Relaxed surfaces of CoMn2N3 (P-3m1)

Miller indices refer to the conventional cell with roughly a = 2.9 Å, c = 7.1 Å. A slab's termination, or an adsorbate's site, needn't be the most stable one. Unless it was free, the lattice is the bulk crystal's, which may come from another functional.

A (10-12) slab (6 Co, 12 Mn and 18 N atoms), relaxed in r2SCAN:
36
Lattice="2.9421 0 0 0 8.6434 0 0 0 24.5562" pbc="T T F"
Co 0 8.614 7.141
N 1.471 1.451 7.188
Mn 0 2.858 7.183
N 1.471 4.305 7.207
Mn 0 5.784 7.185
N 1.471 7.151 7.206
Mn 1.471 1.368 9.199
Mn 1.471 4.363 9.234
Co 1.471 7.159 9.189
N 0 8.569 9.236
N 0 2.865 9.268
N 0 5.792 9.288
N 1.471 7.12 11.242
Mn 0 8.534 11.229
N 1.471 1.387 11.251
Mn 0 2.897 11.284
N 1.471 4.332 11.258
Co 0 5.713 11.26
Mn 1.471 1.438 13.327
N 0 2.852 13.314
Co 1.471 4.259 13.296
N 0 5.64 13.298
Mn 1.471 7.075 13.273
N 0 8.585 13.305
N 1.471 1.403 15.32
N 1.471 4.18 15.268
Mn 0 5.609 15.322
N 1.471 7.107 15.288
Co 0 2.813 15.367
Mn 0 8.604 15.357
N 0 5.667 17.35
Co 1.471 1.359 17.416
N 0 2.821 17.35
Mn 1.471 4.189 17.371
Mn 1.471 7.114 17.373
N 0 8.521 17.368

A (10-13) slab (12 Co, 24 Mn and 36 N atoms), relaxed in r2SCAN with the first 28 atoms held:
72
Lattice="5.8281 0 0 -1.376 10.3693 0 0 0 24.3657" pbc="T T F"
N 0.023 5.25 10.337
N 2.937 5.25 10.337
Co 1.482 6.636 10.584
Co 4.396 6.636 10.584
N 0.026 8.022 10.831
N 2.94 8.022 10.831
Mn 1.484 9.434 11.106
Mn 4.398 9.434 11.106
N 1.427 0.518 11.445
N 4.341 0.518 11.445
Mn -0.005 1.971 11.785
Mn 2.909 1.971 11.785
N 1.452 3.383 12.059
N 4.366 3.383 12.059
Co -0.004 4.769 12.306
Co 2.91 4.769 12.306
N 1.455 6.156 12.554
N 4.369 6.156 12.554
Mn -0.002 7.567 12.828
Mn 2.912 7.567 12.828
N 1.48 9.021 13.168
N 4.394 9.021 13.168
Mn 1.423 0.105 13.507
Mn 4.337 0.105 13.507
N -0.033 1.517 13.781
N 2.881 1.517 13.781
Co 1.425 2.903 14.029
Co 4.339 2.903 14.029
Co 0.045 0.313 7.366
Co 2.96 0.313 7.366
N 1.496 1.495 7.395
N 4.41 1.495 7.395
Mn 0.019 2.939 7.664
Mn 2.933 2.939 7.664
N 1.476 4.289 8.03
N 4.39 4.289 8.03
Mn 0.029 5.726 8.289
Mn 2.943 5.726 8.289
N 1.485 7.08 8.647
N 4.399 7.08 8.647
Co 0.027 8.433 8.756
Co 2.941 8.433 8.756
N 1.51 9.842 9.043
N 4.425 9.842 9.043
Mn 1.399 0.993 9.403
Mn 4.313 0.993 9.403
N -0.009 2.417 9.8
N 2.905 2.417 9.8
Mn 1.475 3.871 10.082
Mn 4.389 3.871 10.082
N -0.042 4.298 14.194
N 2.872 4.298 14.194
Mn 1.424 5.675 14.536
Mn 4.338 5.675 14.536
N -0.02 7.161 14.837
N 2.894 7.161 14.837
Mn 1.478 8.636 15.351
Mn 4.392 8.636 15.351
N -0.001 10.013 15.431
N 2.913 10.013 15.431
Co -0.045 1.09 15.848
Co 2.869 1.09 15.848
N 1.424 2.471 15.975
N 4.338 2.471 15.975
Mn -0.032 3.827 16.296
Mn 2.882 3.827 16.296
N 1.434 5.231 16.495
N 4.348 5.231 16.495
Mn -0.005 6.699 16.822
Mn 2.909 6.699 16.822
N 1.429 7.886 17.052
N 4.343 7.886 17.052

A (10-11) slab (10 Co, 20 Mn and 30 N atoms), relaxed in r2SCAN:
60
Lattice="5.8281 0 0 1.4817 7.4767 0 0 0 26.2222" pbc="T T F"
Co 2.857 6.205 7.484
N 1.444 5.038 7.645
N 4.288 5.058 7.655
Mn 2.872 3.732 7.949
Mn 5.788 3.798 7.929
N 1.399 2.399 8.426
N 4.336 2.394 8.406
Mn 2.901 1.04 8.706
Mn 5.756 1.013 8.71
N 2.886 7.192 9.075
N 5.81 7.169 9.196
Co 1.396 5.684 9.483
Co 4.384 5.681 9.493
N 2.887 4.446 10.013
N 5.796 4.456 10.017
Mn 1.43 3.02 10.369
Mn 4.34 3.024 10.376
N 2.861 1.593 10.8
N 5.76 1.591 10.806
Mn 1.371 0.141 11.107
Mn 4.289 0.142 11.097
N 1.401 6.248 11.514
N 4.327 6.251 11.523
Co 2.86 4.896 11.908
Co 5.773 4.893 11.913
N 1.404 3.545 12.316
N 4.317 3.543 12.32
Mn 5.77 2.165 12.745
Mn 2.852 2.163 12.751
N 1.373 0.714 13.1
N 4.282 0.716 13.125
Mn 1.367 6.742 13.48
Mn 4.285 6.744 13.474
N 2.82 5.364 13.905
N 5.733 5.362 13.909
Co 1.364 4.014 14.312
Co 4.277 4.011 14.317
N 2.81 2.655 14.702
N 5.736 2.659 14.71
Mn 1.366 1.288 15.128
Mn 4.284 1.289 15.119
N 4.276 7.314 15.426
N 7.206 7.315 15.419
Mn 2.796 5.882 15.849
Mn 5.707 5.887 15.856
N 1.341 4.451 16.208
N 4.249 4.461 16.212
Co 2.753 3.226 16.732
Co 5.741 3.223 16.742
N 1.326 1.737 17.029
N 4.251 1.714 17.151
Mn 2.754 0.389 17.518
Mn 5.726 0.416 17.515
N 2.8 6.511 17.819
N 5.738 6.506 17.799
Mn 1.348 5.107 18.295
Mn 4.263 5.173 18.276
N 2.846 3.846 18.57
N 5.692 3.868 18.581
Co 4.279 2.701 18.742

A (01-12) slab (6 Co, 12 Mn and 18 N atoms, net moment 1 μB), relaxed in r2SCAN with the first 15 atoms held:
36
Lattice="2.9421 0 0 0 8.6482 0 0 0 25.9211" pbc="T T F"
Mn 0 6.747 10.6
N 0 0.07 11.23
Co 1.471 4.394 11.23
Mn 0 2.04 11.86
N 1.471 6.287 11.948
N 0 3.965 12.558
Mn 1.471 8.212 12.646
N 1.471 1.534 13.276
Co 0 5.858 13.276
Mn 1.471 3.505 13.906
N 0 7.752 13.993
N 1.471 5.429 14.603
Mn 0 1.028 14.691
N 0 2.999 15.321
Co 1.471 7.323 15.321
N 0 6.569 6.687
Mn 1.471 5.877 7.529
N 1.471 3.994 7.647
Co 1.471 2.146 7.78
Mn 0 8 7.918
N 0 1.168 8.483
Co 0 3.981 8.618
N 1.471 7.307 9.099
Mn 1.471 0.669 9.866
N 0 4.891 10.14
N 1.471 2.468 10.744
N 1.471 0.584 15.823
Mn 0 4.922 15.866
N 0 6.702 16.612
Mn 1.471 2.385 16.727
Mn 1.471 6.525 17.896
N 0 2.224 17.97
Co 0 0.409 18.506
Mn 0 4.02 18.614
N 1.471 8.07 18.859
N 1.471 4.956 19.058
